Relaxed point defects in PrSrInS4 (Pnma)

Each is one defect in a periodic cell, named by the atoms that it adds and removes. Nearby atoms may have rearranged, and its site needn't be the most stable one. Unless it was free, the lattice is the bulk crystal's, which may come from another functional.

One interstitial Sr atom (In12Pr12S48Sr13, charge +2), relaxed in r2SCAN+rVV10:
85
Lattice="11.6101 0 0 0 11.8966 0 0 0 14.5097" pbc="T T T"
S 1.679 2.993 0.271
S 1.774 11.264 0.274
S 1.942 6.567 0.36
S 4.958 2.93 1.419
S 4.955 10.891 1.416
Sr 7.127 0.967 1.509
Sr 7.144 4.922 1.514
S 5.038 6.898 1.463
Sr 7.111 8.929 1.476
In 10.959 2.902 1.621
In 10.741 11.022 1.623
In 10.902 6.649 1.916
Pr 3.13 0.966 2.337
Pr 3.213 4.899 2.382
Pr 3.319 8.861 2.406
S 0.347 8.852 2.538
S 0.192 0.937 2.998
S 8.726 2.965 2.956
S 8.66 6.938 3.004
S 8.63 10.89 3.049
S 0.295 4.759 3.075
S 5.962 0.963 4.315
S 5.947 4.937 4.303
S 5.895 8.89 4.318
S 2.893 2.926 4.517
S 2.886 6.904 4.499
S 2.886 10.881 4.477
Pr 8.801 0.999 5.091
Pr 8.786 4.904 5.104
Pr 8.698 8.906 5.146
Sr 1.084 8.899 5.536
In 5.158 2.946 5.669
In 5.143 6.893 5.713
In 5.145 10.901 5.697
Sr 1.18 0.962 5.781
Sr 1.231 4.916 5.842
S 10.651 6.922 5.841
S 10.639 10.854 5.862
S 10.641 2.957 6.025
S 7.361 2.976 7.044
S 7.41 6.92 7.068
S 7.407 10.896 7.072
S 4.25 0.985 7.524
S 4.233 4.96 7.527
S 4.266 8.915 7.538
S 0.965 8.935 8.486
S 0.988 0.953 8.652
S 0.972 5.047 8.695
Sr 10.283 6.835 8.676
Sr 10.271 11.056 8.676
In 6.483 1.043 8.876
Sr 10.494 2.994 8.891
In 6.495 4.91 8.87
In 6.529 8.924 8.851
Pr 3.012 6.878 9.373
Pr 3.007 10.985 9.356
Pr 2.799 2.994 9.498
S 8.704 1.074 10.121
S 8.717 4.923 10.145
S 8.837 8.929 10.077
S 5.608 2.984 10.262
S 5.772 6.934 10.286
S 5.757 10.908 10.286
In 0.43 8.981 10.844
S 2.849 8.918 11.515
S 2.921 0.98 11.568
S 2.918 4.99 11.593
S 11.212 11.074 11.65
S 11.435 3.034 11.697
S 11.224 6.909 11.732
Pr 8.362 6.95 12.225
Pr 8.334 10.904 12.208
Pr 8.53 2.956 12.307
In 0.786 1.096 13.061
Sr 4.489 2.976 13.071
In 0.809 4.92 13.115
Sr 4.473 6.887 13.118
S 6.544 8.89 13.088
Sr 4.441 10.93 13.084
S 6.661 1.013 13.176
S 6.705 4.913 13.185
Sr 0.599 8.846 13.925
S 10.003 1.193 14.366
S 10.067 5.196 14.415
S 9.519 9.45 14.408

One interstitial Pr atom (In12Pr13S48Sr12, charge +3), loosely relaxed in r2SCAN+rVV10:
85
Lattice="11.6101 0 0 0 11.8966 0 0 0 14.5097" pbc="T T T"
S 1.689 2.968 0.255
S 1.861 6.636 0.32
S 1.839 11.198 0.321
S 4.948 2.971 1.424
S 4.996 6.92 1.442
Sr 7.095 8.925 1.445
S 4.987 10.924 1.44
Sr 7.111 1.007 1.526
Sr 7.112 4.938 1.528
In 10.96 2.973 1.599
In 10.795 6.659 1.835
In 10.784 11.166 1.793
Pr 3.174 1.006 2.378
Pr 3.186 4.937 2.382
S 0.312 8.91 2.395
Pr 3.326 8.918 2.396
S 8.742 2.974 2.944
S 0.27 1.077 3.046
S 8.625 6.955 3.005
S 8.627 10.892 3.002
S 0.288 4.849 3.058
S 5.944 0.977 4.315
S 5.943 4.968 4.317
S 5.893 8.92 4.299
S 2.898 2.97 4.531
S 2.876 6.938 4.484
S 2.876 10.903 4.481
Pr 8.786 1.026 5.101
Pr 8.785 4.914 5.103
Pr 8.675 8.922 5.156
Sr 1.07 8.921 5.508
In 5.162 2.972 5.682
In 5.137 6.93 5.707
In 5.139 10.912 5.702
Sr 1.209 0.993 5.828
Sr 1.216 4.948 5.837
S 10.638 6.954 5.819
S 10.636 10.884 5.824
S 10.64 2.97 6.025
S 7.373 2.978 7.048
S 7.41 6.933 7.066
S 7.408 10.913 7.069
S 4.25 0.99 7.525
S 4.25 4.955 7.529
S 4.274 8.921 7.541
S 0.979 8.925 8.458
S 0.979 0.919 8.698
S 0.982 5.03 8.703
Sr 10.272 6.81 8.652
Sr 10.27 11.037 8.654
In 6.503 1.035 8.877
Sr 10.491 2.977 8.892
In 6.506 4.915 8.882
In 6.538 8.92 8.855
Pr 3.027 6.868 9.36
Pr 3.029 10.983 9.355
Pr 2.822 2.97 9.477
S 8.726 1.034 10.14
S 8.729 4.918 10.147
S 8.86 8.921 10.082
S 5.64 2.974 10.275
S 5.773 6.938 10.291
S 5.773 10.905 10.288
In 0.414 8.928 10.786
S 2.816 8.923 11.535
S 2.92 0.98 11.585
S 2.919 4.962 11.584
S 11.394 2.981 11.708
S 11.243 6.889 11.79
S 11.24 10.963 11.789
Pr 8.351 6.975 12.249
Pr 8.343 10.875 12.24
Pr 8.501 2.97 12.28
In 0.813 1.089 13.06
Sr 4.509 2.974 13.075
In 0.815 4.862 13.07
Sr 4.455 6.89 13.097
S 6.481 8.92 13.061
Sr 4.451 10.949 13.097
S 6.691 1.014 13.198
S 6.699 4.931 13.199
Pr 0.562 8.91 13.931
S 9.491 8.959 14.27
S 10.079 0.972 14.41
S 10.083 5.011 14.421

One interstitial Pr atom (In12Pr13S48Sr12, charge +2, atomic moments summing to 0.6 μB), loosely relaxed in r2SCAN+rVV10:
85
Lattice="11.6101 0 0 0 11.8966 0 0 0 14.5097" pbc="T T T"
S 1.698 2.974 0.275
S 1.888 6.634 0.307
S 1.88 11.212 0.302
S 4.957 2.97 1.417
S 4.997 6.915 1.445
Sr 7.091 8.921 1.446
S 4.99 10.924 1.442
Sr 7.122 1.003 1.52
Sr 7.122 4.938 1.519
In 10.944 2.968 1.593
In 10.803 6.663 1.799
In 10.793 11.16 1.75
Pr 3.169 1.008 2.366
Pr 3.178 4.93 2.369
S 0.315 8.907 2.44
Pr 3.308 8.915 2.384
S 0.265 1.074 3.034
S 8.73 2.974 2.959
S 0.279 4.846 3.047
S 8.632 6.952 3.004
S 8.635 10.886 2.999
S 5.948 0.977 4.315
S 5.949 4.966 4.315
S 5.896 8.919 4.3
S 2.897 2.969 4.529
S 2.882 6.935 4.485
S 2.878 10.902 4.482
Pr 8.79 1.016 5.092
Pr 8.786 4.919 5.098
Pr 8.686 8.918 5.141
Sr 1.07 8.918 5.508
In 5.161 2.972 5.68
In 5.142 6.929 5.708
In 5.14 10.911 5.705
Sr 1.205 0.992 5.814
Sr 1.212 4.947 5.824
S 10.642 6.949 5.832
S 10.639 10.883 5.837
S 10.639 2.97 6.028
S 7.373 2.975 7.042
S 7.42 6.933 7.06
S 7.417 10.917 7.06
S 4.25 0.988 7.529
S 4.249 4.955 7.53
S 4.266 8.923 7.541
S 0.975 8.927 8.467
S 0.982 0.928 8.684
S 0.983 5.03 8.691
Sr 10.279 6.816 8.664
Sr 10.28 11.036 8.666
In 6.505 1.031 8.878
Sr 10.497 2.978 8.898
In 6.505 4.917 8.881
In 6.535 8.92 8.855
Pr 3.019 6.874 9.372
Pr 3.02 10.98 9.371
Pr 2.828 2.978 9.488
S 8.728 1.037 10.141
S 8.73 4.918 10.144
S 8.86 8.925 10.086
S 5.646 2.975 10.268
S 5.767 6.937 10.289
S 5.771 10.906 10.288
In 0.38 8.928 10.806
S 2.802 8.922 11.545
S 2.935 0.981 11.571
S 2.934 4.971 11.574
S 11.396 2.982 11.703
S 11.258 6.864 11.81
S 11.255 10.988 11.807
Pr 8.519 2.974 12.3
Pr 8.36 6.971 12.255
Pr 8.354 10.881 12.251
In 0.807 1.096 13.075
Sr 4.504 2.977 13.068
In 0.811 4.858 13.082
Sr 4.453 6.901 13.099
S 6.485 8.921 13.057
Sr 4.45 10.944 13.097
S 6.68 1.016 13.189
S 6.687 4.935 13.188
Pr 0.566 8.919 13.96
S 9.476 8.941 14.255
S 10.008 1.008 14.423
S 10.022 4.973 14.437

One interstitial In atom (In13Pr12S48Sr12, charge +3), loosely relaxed in r2SCAN+rVV10:
85
Lattice="11.6101 0 0 0 11.8966 0 0 0 14.5097" pbc="T T T"
S 1.554 2.978 0.208
S 1.554 6.936 0.206
S 1.579 10.909 0.186
Sr 7.07 1.075 1.388
S 4.803 2.947 1.365
S 4.804 6.968 1.366
Sr 7.071 8.842 1.389
S 4.866 10.906 1.376
In 10.93 3.005 1.548
In 10.928 6.912 1.546
In 10.908 10.903 1.53
Sr 6.913 4.957 1.566
Pr 2.812 1.063 2.05
Pr 2.811 8.853 2.046
Pr 2.957 4.957 2.172
S 8.627 10.909 2.74
S 8.7 3.011 2.764
S 8.699 6.904 2.766
S 0.054 0.992 2.961
S 0.136 4.96 2.967
S 0.057 8.918 2.964
In 5.212 10.904 3.913
S 2.779 10.908 4.152
S 6.189 1.15 4.297
S 2.905 2.962 4.3
S 2.903 6.959 4.299
S 6.192 8.762 4.297
S 6.084 4.953 4.428
Pr 9.038 0.983 4.864
Pr 8.979 4.957 4.883
Pr 9.042 8.937 4.859
In 5.056 3.017 5.725
In 5.056 6.892 5.72
Sr 1.317 1.021 5.767
Sr 1.31 4.958 5.757
Sr 1.317 8.899 5.769
S 10.815 10.909 5.806
S 10.719 2.993 5.87
S 10.72 6.925 5.869
S 7.787 10.904 6.789
In 5.378 10.906 7.135
S 7.338 2.903 7.164
S 7.339 7.004 7.162
S 4.04 1.068 7.399
S 4.131 4.957 7.438
S 4.047 8.843 7.4
S 0.838 1.005 8.619
S 0.867 4.958 8.612
S 0.842 8.913 8.622
Sr 10.306 2.997 8.712
Sr 10.308 6.917 8.713
Sr 10.295 10.906 8.659
In 6.475 4.957 8.767
In 6.639 1.311 9.115
In 6.639 8.602 9.11
Pr 2.627 2.984 9.572
Pr 2.628 6.931 9.571
Pr 2.53 10.911 9.587
S 5.598 10.908 9.799
S 8.82 0.986 10.224
S 8.677 4.955 10.158
S 8.819 8.926 10.223
S 5.484 3.109 10.251
S 5.484 6.808 10.251
S 11.491 2.97 11.488
S 11.496 6.949 11.489
S 11.523 10.909 11.47
S 2.947 0.986 11.675
S 2.905 4.958 11.697
S 2.945 8.931 11.673
Pr 8.651 3.009 12.334
Pr 8.653 6.907 12.332
Pr 8.715 10.907 12.375
In 0.671 0.998 12.883
In 0.652 4.957 12.872
In 0.671 8.922 12.883
Sr 4.648 10.906 12.924
S 6.758 0.975 13.038
Sr 4.591 2.993 13.025
Sr 4.59 6.924 13.026
S 6.759 8.941 13.038
S 6.785 4.959 13.207
S 10.027 0.985 14.24
S 10.059 4.962 14.227
S 10.026 8.933 14.236

One interstitial In atom (In13Pr12S48Sr12, charge +1), loosely relaxed in r2SCAN+rVV10:
85
Lattice="11.6101 0 0 0 11.8966 0 0 0 14.5097" pbc="T T T"
S 1.555 2.962 0.192
S 1.575 6.934 0.193
S 1.577 10.893 0.185
S 4.813 2.968 1.284
Sr 7.059 1.047 1.403
S 4.828 6.966 1.35
Sr 7.052 8.87 1.405
S 4.87 10.907 1.44
In 10.949 3.001 1.545
In 10.941 6.889 1.533
Sr 6.93 4.957 1.557
In 10.928 10.903 1.553
Pr 2.868 1.047 2.055
Pr 2.862 8.871 2.063
Pr 2.987 4.956 2.165
S 8.722 3.019 2.745
S 8.656 10.9 2.744
S 8.717 6.895 2.755
S 0.175 4.952 2.948
S 0.08 0.999 2.954
S 0.063 8.888 2.95
S 2.676 10.895 4.084
S 6.198 1.249 4.193
S 2.904 2.969 4.25
S 6.227 8.728 4.235
S 2.907 6.968 4.277
In 5.15 10.932 4.349
S 6.051 5.017 4.39
Pr 9.045 8.897 4.838
Pr 9.029 0.975 4.868
Pr 8.951 4.913 4.916
In 5.094 3.06 5.695
Sr 1.345 4.952 5.749
In 5.07 6.958 5.749
Sr 1.349 1.008 5.764
S 10.769 2.965 5.836
Sr 1.33 8.874 5.8
S 10.8 10.855 5.796
S 10.72 6.888 5.856
S 7.492 3.217 7.076
In 5.161 10.935 7.059
S 7.801 11.474 7.112
S 7.386 7.161 7.172
S 4.034 1.41 7.434
S 4.165 5.012 7.433
S 3.924 8.586 7.569
S 0.857 0.959 8.613
S 0.867 4.915 8.599
Sr 10.303 2.961 8.691
Sr 10.266 6.909 8.7
S 0.777 8.881 8.653
Sr 10.282 10.907 8.668
In 6.751 1.217 8.835
In 6.492 4.949 8.773
In 6.488 8.641 9.107
Pr 2.681 2.946 9.527
Pr 2.614 6.888 9.561
Pr 2.481 10.837 9.641
S 5.468 10.882 9.752
S 5.617 2.978 10.172
S 8.715 4.948 10.177
S 8.742 8.929 10.203
S 8.825 0.985 10.266
S 5.522 6.75 10.291
S 11.475 2.947 11.491
S 11.481 6.925 11.485
S 11.528 10.877 11.487
S 2.94 0.964 11.677
S 2.921 4.913 11.69
S 2.935 8.887 11.704
Pr 8.636 2.98 12.311
Pr 8.627 6.907 12.307
Pr 8.7 10.886 12.356
In 0.666 0.985 12.892
Sr 4.646 2.957 12.944
In 0.658 4.928 12.856
In 0.662 8.882 12.903
Sr 4.582 6.889 13.031
S 6.734 8.932 13.049
Sr 4.612 10.884 12.989
S 6.752 0.926 13.057
S 6.79 4.942 13.203
S 10.019 0.962 14.233
S 10.062 4.953 14.214
S 10.012 8.91 14.233

One interstitial In atom (In13Pr12S48Sr12, charge +2, atomic moments summing to 0.6 μB), relaxed in r2SCAN+rVV10:
85
Lattice="11.6101 0 0 0 11.8966 0 0 0 14.5097" pbc="T T T"
S 1.549 2.967 0.199
S 1.564 6.929 0.204
S 1.586 10.895 0.194
S 4.809 2.959 1.292
Sr 7.075 1.063 1.39
S 4.824 6.978 1.36
Sr 7.062 8.86 1.418
In 10.943 3.005 1.547
In 10.931 6.891 1.548
S 4.876 10.914 1.454
Sr 6.926 4.957 1.558
In 10.92 10.897 1.553
Pr 2.836 1.065 2.044
Pr 2.835 8.858 2.063
Pr 2.981 4.958 2.161
S 8.716 3.018 2.758
S 8.704 6.901 2.78
S 8.641 10.903 2.757
S 0.064 0.996 2.961
S 0.165 4.954 2.959
S 0.057 8.896 2.965
S 2.707 10.905 4.119
In 5.174 10.956 4.121
S 6.209 1.245 4.217
S 2.901 2.97 4.25
S 2.903 6.965 4.284
S 6.214 8.773 4.298
S 6.051 5.014 4.401
Pr 9.037 0.98 4.863
Pr 8.952 4.921 4.918
Pr 9.039 8.91 4.871
In 5.079 3.062 5.691
Sr 1.334 4.952 5.748
Sr 1.338 1.018 5.768
S 10.757 2.969 5.845
In 5.059 6.947 5.752
Sr 1.313 8.882 5.791
S 10.794 10.879 5.816
S 10.716 6.893 5.867
In 5.174 10.928 7.025
S 7.702 11.321 7.047
S 7.46 3.152 7.079
S 7.369 7.149 7.174
S 4.049 1.315 7.38
S 4.157 5.017 7.435
S 3.947 8.715 7.478
S 0.857 0.96 8.618
S 0.88 4.92 8.603
S 0.789 8.876 8.65
Sr 10.318 2.974 8.701
Sr 10.278 6.899 8.712
Sr 10.284 10.896 8.673
In 6.491 4.949 8.781
In 6.766 1.2 8.854
In 6.547 8.658 9.128
Pr 2.678 2.94 9.529
Pr 2.629 6.897 9.555
Pr 2.478 10.844 9.651
S 5.48 10.889 9.754
S 8.834 0.977 10.245
S 5.594 2.97 10.152
S 8.703 4.945 10.176
S 8.774 8.925 10.224
S 5.508 6.778 10.267
S 11.48 2.946 11.493
S 11.492 6.922 11.492
S 11.534 10.878 11.492
S 2.942 0.969 11.683
S 2.921 4.918 11.678
S 2.942 8.887 11.705
Pr 8.645 2.981 12.316
Pr 8.644 6.901 12.325
Pr 8.712 10.886 12.374
In 0.672 0.986 12.896
Sr 4.647 2.962 12.944
In 0.661 4.928 12.861
In 0.67 8.881 12.907
S 6.76 0.93 13.046
Sr 4.589 6.888 13.03
Sr 4.623 10.885 12.976
S 6.746 8.931 13.059
S 6.791 4.941 13.196
S 10.025 0.961 14.246
S 10.059 4.952 14.22
S 10.023 8.912 14.249

S in place of one Sr atom (In12Pr12S49Sr11, charge +2), loosely relaxed in r2SCAN+rVV10:
84
Lattice="11.6101 0 0 0 11.8966 0 0 0 14.5097" pbc="T T T"
S 1.533 6.94 0.288
S 1.537 2.925 0.363
S 1.533 10.946 0.363
S 4.843 2.993 1.349
S 4.842 10.891 1.347
S 4.799 6.939 1.392
Sr 7.019 0.993 1.458
In 10.808 3.115 1.485
Sr 6.971 4.956 1.492
Sr 6.97 8.924 1.492
In 10.804 10.761 1.482
In 10.9 6.94 1.608
Pr 3.115 0.992 2.345
Pr 2.969 4.934 2.263
Pr 2.971 8.944 2.265
S 8.662 2.948 2.892
S 8.61 6.94 2.853
S 8.659 10.934 2.894
S 0.049 4.948 3.044
S 0.046 8.932 3.047
S 0.225 0.991 3.082
S 5.821 0.991 4.241
S 5.971 4.926 4.321
S 5.968 8.95 4.316
S 2.799 2.944 4.428
S 2.876 6.94 4.42
S 2.798 10.94 4.429
Pr 8.849 4.99 4.932
Pr 8.847 8.894 4.931
S 0.475 0.994 5.148
Pr 8.511 0.992 5.089
In 5.05 2.982 5.691
In 5.146 6.938 5.656
In 5.051 10.895 5.687
S 10.816 2.608 5.817
Sr 1.294 4.929 5.797
Sr 1.296 8.952 5.798
S 10.823 11.281 5.819
S 10.696 6.943 5.898
S 7.668 10.799 6.95
S 7.668 3.08 6.953
S 7.421 6.94 6.984
S 4.489 0.985 7.49
S 4.262 4.913 7.477
S 4.259 8.959 7.48
S 1.115 0.989 8.418
S 0.982 4.949 8.639
S 0.979 8.931 8.64
Sr 10.508 2.926 8.785
In 6.556 4.979 8.79
Sr 10.43 6.939 8.767
In 6.555 8.89 8.787
Sr 10.507 10.95 8.785
In 6.557 0.991 8.946
Pr 2.848 2.951 9.443
Pr 2.852 10.925 9.439
Pr 2.816 6.942 9.518
S 8.797 0.989 10.103
S 8.784 4.941 10.083
S 8.783 8.935 10.083
S 5.723 3.015 10.212
S 5.681 6.935 10.193
S 5.73 10.86 10.209
S 2.919 0.987 11.641
S 11.41 2.94 11.637
S 11.424 6.94 11.583
S 11.409 10.94 11.636
S 2.903 4.943 11.663
S 2.9 8.933 11.665
Pr 8.543 3.002 12.229
Pr 8.544 6.939 12.219
Pr 8.543 10.873 12.228
In 0.656 4.963 12.929
In 0.655 8.918 12.933
In 0.701 0.991 13.014
Sr 4.582 2.967 12.991
Sr 4.564 6.938 13.022
Sr 4.585 10.907 12.989
S 6.767 0.989 13.114
S 6.733 4.965 13.134
S 6.732 8.908 13.135
S 9.975 4.983 14.288
S 9.969 8.899 14.288
S 10.048 0.993 14.491

S in place of one Sr atom (In12Pr12S49Sr11, charge -2), loosely relaxed in r2SCAN+rVV10:
84
Lattice="11.6101 0 0 0 11.8966 0 0 0 14.5097" pbc="T T T"
S 1.589 2.967 0.201
S 1.6 6.929 0.2
S 1.585 10.926 0.211
S 4.837 2.964 1.382
S 4.842 6.938 1.363
S 4.834 10.942 1.352
Sr 7.006 0.994 1.495
Sr 7.002 4.954 1.504
Sr 7.005 8.923 1.48
In 10.929 2.934 1.57
In 10.946 6.955 1.557
In 10.941 10.92 1.594
Pr 3.04 4.944 2.319
Pr 3.065 8.946 2.326
Pr 2.959 1.006 2.378
S 8.669 2.99 2.811
S 8.691 6.93 2.8
S 8.66 10.88 2.796
S 0.17 4.951 2.905
S 0.209 8.924 2.92
S 0.091 0.985 2.997
S 6.039 1.009 4.323
S 5.94 4.989 4.303
S 5.868 8.927 4.254
S 2.881 2.961 4.431
S 2.889 10.941 4.411
S 2.803 6.96 4.46
Pr 8.932 0.976 4.948
Pr 8.825 4.935 5.017
Pr 8.704 8.862 5.02
In 5.118 2.973 5.663
Sr 1.18 4.854 5.746
In 5.069 6.961 5.681
In 5.092 10.951 5.673
Sr 1.16 9.115 5.813
S 10.427 10.767 5.827
S 10.626 2.977 5.869
S 10.644 6.929 5.861
S 1.555 0.159 6.963
S 7.408 3.102 7.02
S 7.363 6.953 7.005
S 7.319 10.846 7.01
S 4.198 4.991 7.531
S 4.185 8.897 7.496
S 4.41 1.093 7.589
S 0.959 4.944 8.626
S 0.932 1.059 8.739
Sr 10.337 3.035 8.69
Sr 10.403 6.943 8.735
S 0.93 8.861 8.689
Sr 10.461 10.896 8.688
In 6.501 4.973 8.807
In 6.495 8.959 8.803
In 6.547 1.028 8.88
Pr 2.854 10.946 9.332
Pr 2.898 3.039 9.467
Pr 2.796 6.954 9.472
S 8.79 0.983 10.079
S 8.75 4.986 10.119
S 8.757 8.941 10.094
S 5.681 6.964 10.202
S 5.678 10.911 10.235
S 5.738 3.035 10.298
S 11.45 2.944 11.506
S 2.938 1.014 11.603
S 2.937 4.958 11.64
S 11.44 6.92 11.563
S 2.927 8.928 11.619
S 11.423 10.896 11.561
Pr 8.571 2.986 12.252
Pr 8.591 6.952 12.268
Pr 8.586 10.91 12.255
In 0.692 0.975 12.924
In 0.67 4.93 12.929
In 0.692 8.91 12.926
Sr 4.56 2.975 13.037
Sr 4.57 6.956 12.998
Sr 4.542 10.92 12.99
S 6.741 0.995 13.13
S 6.74 8.937 13.132
S 6.742 4.979 13.156
S 9.987 1.007 14.227
S 9.993 4.925 14.222
S 10.002 8.901 14.249

S in place of one Sr atom (In12Pr12S49Sr11, charge +1, atomic moments summing to 0.6 μB), loosely relaxed in r2SCAN+rVV10:
84
Lattice="11.6101 0 0 0 11.8966 0 0 0 14.5097" pbc="T T T"
S 1.56 6.933 0.241
S 1.559 10.962 0.35
S 1.564 2.899 0.364
S 4.894 2.99 1.339
S 4.893 10.89 1.336
S 4.842 6.939 1.389
Sr 7.062 0.993 1.463
In 10.828 3.109 1.459
Sr 7.021 4.957 1.498
Sr 7.021 8.923 1.495
In 10.823 10.761 1.45
In 10.946 6.938 1.617
Pr 3.032 4.919 2.293
Pr 3.031 8.955 2.289
Pr 3.198 0.991 2.404
S 8.71 2.941 2.894
S 8.674 6.941 2.854
S 8.708 10.946 2.894
S 0.291 0.976 2.964
S 0.124 4.939 3.002
S 0.121 8.939 3.003
S 5.876 0.991 4.251
S 5.984 4.949 4.312
S 5.99 8.927 4.307
S 2.865 2.97 4.435
S 2.875 6.938 4.423
S 2.875 10.903 4.43
S 0.132 0.978 4.992
Pr 8.83 4.986 4.984
Pr 8.835 8.9 4.971
Pr 8.585 1.003 5.123
In 5.082 2.982 5.702
In 5.141 6.939 5.665
In 5.092 10.892 5.697
Sr 1.279 4.903 5.797
Sr 1.292 8.972 5.796
S 10.652 2.882 5.885
S 10.696 6.949 5.882
S 10.681 11.033 5.859
S 7.468 3.033 6.981
S 7.423 6.94 7.012
S 7.491 10.847 6.978
S 4.392 0.982 7.505
S 4.234 4.963 7.498
S 4.235 8.916 7.499
S 1.063 0.991 8.444
S 0.972 8.925 8.649
S 0.975 4.958 8.652
Sr 10.413 6.938 8.745
Sr 10.511 2.933 8.818
In 6.519 4.968 8.816
In 6.525 8.905 8.809
Sr 10.509 10.947 8.811
In 6.521 0.991 8.889
Pr 2.834 2.939 9.435
Pr 2.835 10.941 9.432
Pr 2.82 6.941 9.504
S 8.77 0.99 10.092
S 8.77 4.937 10.085
S 8.773 8.939 10.083
S 5.696 3 10.222
S 5.693 6.939 10.22
S 5.703 10.875 10.218
S 2.926 0.988 11.645
S 11.43 2.959 11.647
S 11.404 6.944 11.561
S 11.426 10.925 11.641
S 2.914 4.944 11.658
S 2.91 8.932 11.657
Pr 8.555 2.982 12.239
Pr 8.537 6.94 12.21
Pr 8.552 10.893 12.234
In 0.674 4.991 12.924
In 0.673 8.896 12.925
In 0.718 0.991 13.009
Sr 4.582 2.967 12.993
Sr 4.567 6.938 13.026
Sr 4.583 10.906 12.989
S 6.755 0.989 13.12
S 6.743 4.958 13.139
S 6.741 8.916 13.138
S 9.985 4.977 14.286
S 9.979 8.901 14.278
S 10.015 0.99 14.4

S in place of one Sr atom (In12Pr12S49Sr11, charge -1, atomic moments summing to 0.7 μB), loosely relaxed in r2SCAN+rVV10:
84
Lattice="11.6101 0 0 0 11.8966 0 0 0 14.5097" pbc="T T T"
S 1.587 2.97 0.188
S 1.595 6.958 0.211
S 1.585 10.922 0.216
S 4.839 2.97 1.374
S 4.847 6.956 1.365
S 4.834 10.939 1.358
Sr 7.003 1.004 1.514
Sr 7.005 4.969 1.501
Sr 7.009 8.943 1.499
In 10.933 2.956 1.58
In 10.953 6.97 1.573
In 10.949 10.945 1.597
Pr 3.043 4.953 2.296
Pr 3.033 8.948 2.277
Pr 2.962 1.011 2.356
S 8.672 3.009 2.824
S 8.698 6.952 2.819
S 8.682 10.906 2.83
S 0.182 4.968 2.911
S 0.104 1.011 3.002
S 0.178 8.948 2.956
S 6.049 1.001 4.342
S 5.964 4.985 4.305
S 5.985 8.915 4.298
S 2.875 2.967 4.41
S 2.844 6.967 4.433
S 2.917 10.934 4.391
Pr 8.96 1.022 4.964
Pr 8.827 4.977 5.018
Pr 8.843 8.932 5.004
In 5.095 2.98 5.635
In 5.137 10.91 5.644
Sr 1.205 4.875 5.747
In 5.101 6.955 5.676
Sr 1.242 9.072 5.811
S 10.618 3.035 5.887
S 10.68 6.961 5.872
S 10.609 10.898 5.916
S 1.664 0.254 6.811
S 7.356 3.013 7.042
S 7.395 6.955 7.016
S 7.381 10.89 7.049
S 4.248 1.036 7.542
S 4.184 4.985 7.506
S 4.191 8.924 7.472
S 0.909 0.997 8.611
S 0.933 4.938 8.625
Sr 10.303 3.02 8.7
Sr 10.374 6.925 8.742
S 0.908 8.886 8.671
In 6.52 1 8.849
In 6.477 4.957 8.812
In 6.484 8.924 8.814
Sr 10.329 10.844 8.75
Pr 2.815 10.887 9.368
Pr 2.838 3.024 9.479
Pr 2.766 6.938 9.478
S 8.759 0.984 10.114
S 8.717 4.966 10.132
S 8.719 8.897 10.142
S 5.657 2.99 10.235
S 5.629 6.941 10.19
S 5.648 10.9 10.204
S 11.46 2.932 11.483
S 2.91 0.988 11.58
S 2.928 4.952 11.64
S 11.443 6.916 11.559
S 2.922 8.922 11.619
S 11.427 10.902 11.553
Pr 8.589 2.969 12.28
Pr 8.594 6.933 12.298
Pr 8.587 10.902 12.295
In 0.682 0.981 12.931
In 0.665 4.92 12.921
In 0.683 8.911 12.926
Sr 4.553 2.955 13.021
Sr 4.57 6.945 13
Sr 4.548 10.911 12.992
S 6.738 0.988 13.143
S 6.734 4.952 13.144
S 6.738 8.922 13.144
S 9.987 1.004 14.236
S 9.998 4.92 14.227
S 10.005 8.915 14.267

S in place of one Pr atom (In12Pr11S49Sr12, charge +1), loosely relaxed in r2SCAN+rVV10:
84
Lattice="11.6101 0 0 0 11.8966 0 0 0 14.5097" pbc="T T T"
S 1.554 3.099 0.118
S 1.542 10.803 0.111
S 1.61 6.955 0.275
Sr 7.45 0.997 1.286
S 4.815 6.945 1.412
S 4.931 2.677 1.473
Sr 7.068 5.014 1.529
In 10.909 6.949 1.516
Sr 7.069 8.882 1.526
S 4.925 11.212 1.467
In 10.975 3.002 1.577
In 10.983 10.904 1.587
Pr 2.946 4.913 2.269
Pr 2.95 8.977 2.274
S 4.39 0.998 2.678
S 8.674 10.847 2.848
S 8.667 3.049 2.855
S 8.7 6.947 2.9
S 11.525 1.006 3.012
S 0.152 4.989 2.959
S 0.153 8.906 2.958
S 5.831 0.989 4.141
S 5.972 4.969 4.29
S 5.968 8.918 4.285
S 2.941 3.061 4.438
S 2.858 6.946 4.372
S 2.941 10.832 4.444
Pr 9.02 0.999 4.89
Pr 8.817 4.954 5.041
Pr 8.814 8.943 5.039
Sr 1.299 0.999 5.6
In 5.124 6.946 5.626
In 5.027 3.142 5.82
Sr 1.205 4.988 5.769
Sr 1.204 8.9 5.768
In 5.031 10.745 5.818
S 10.697 2.999 5.883
S 10.624 6.947 5.931
S 10.7 10.894 5.882
S 7.373 11.064 6.809
S 7.365 2.888 6.852
S 7.339 6.954 7.073
S 4.225 0.994 7.436
S 4.203 5.006 7.538
S 4.209 8.877 7.537
S 0.968 0.985 8.518
S 0.935 4.958 8.632
S 0.938 8.91 8.632
Sr 10.405 2.956 8.745
Sr 10.402 10.909 8.742
In 6.502 0.991 8.752
Sr 10.398 6.934 8.806
In 6.452 4.997 8.891
In 6.436 8.825 8.927
Pr 2.772 2.967 9.444
Pr 2.754 6.93 9.537
Pr 2.769 10.903 9.453
S 8.71 0.981 10.06
S 8.706 4.953 10.106
S 8.703 8.913 10.106
S 5.639 2.96 10.176
S 5.646 10.903 10.157
S 5.619 6.908 10.327
S 11.373 2.951 11.537
S 11.375 10.911 11.533
S 2.892 0.991 11.577
S 2.893 4.926 11.62
S 11.401 6.934 11.643
S 2.89 8.935 11.62
Pr 8.523 2.966 12.218
Pr 8.532 10.895 12.225
Pr 8.491 6.935 12.303
In 0.666 0.982 12.897
In 0.636 4.901 12.947
Sr 4.486 2.928 12.999
In 0.635 8.964 12.959
Sr 4.488 10.94 12.984
S 6.681 0.98 13.069
Sr 4.45 6.932 13.066
S 6.63 4.899 13.207
S 6.63 8.964 13.202
S 9.98 0.993 14.221
S 9.906 4.975 14.296
S 9.897 8.896 14.288
